Relaxed crystal structures

Cd2P2Se6 (R-3), relaxed in r2SCAN+D4:
{"group": "R-3", "cell": {"a": 6.526, "c": 20.38}, "sites": [["Cd", "6c", 0, 0, 0.1715], ["P", "6c", 0, 0, 0.4445], ["Se", "18f", 0.0116, 0.3269, 0.5868]]}

Ge2P2S6 (P21/c), relaxed in r2SCAN+D4:
{"group": "P2_1/n", "cell": {"a": 9.21, "b": 7.677, "c": 6.425, "beta": 91.97}, "sites": [["Ge", "4e", 0.2645, 0.2981, 0.8983], ["P", "4e", 0.0731, 0.3984, 0.4404], ["S", "4e", 0.2648, 0.5195, 0.3999], ["S", "4e", 0.9604, 0.319, 0.1805], ["S", "4e", 0.0776, 0.1973, 0.6474]]}

AgPO3 (P21/c), relaxed in r2SCAN+rVV10:
{"group": "P2_1/c", "cell": {"a": 5.401, "b": 10.54, "c": 4.563, "beta": 97.2}, "sites": [["Ag", "4e", 0.2098, 0.9035, 0.0003], ["P", "4e", 0.7757, 0.8324, 0.3891], ["O", "4e", 0.0555, 0.8378, 0.4259], ["O", "4e", 0.6278, 0.9434, 0.2681], ["O", "4e", 0.6819, 0.7078, 0.1941]]}
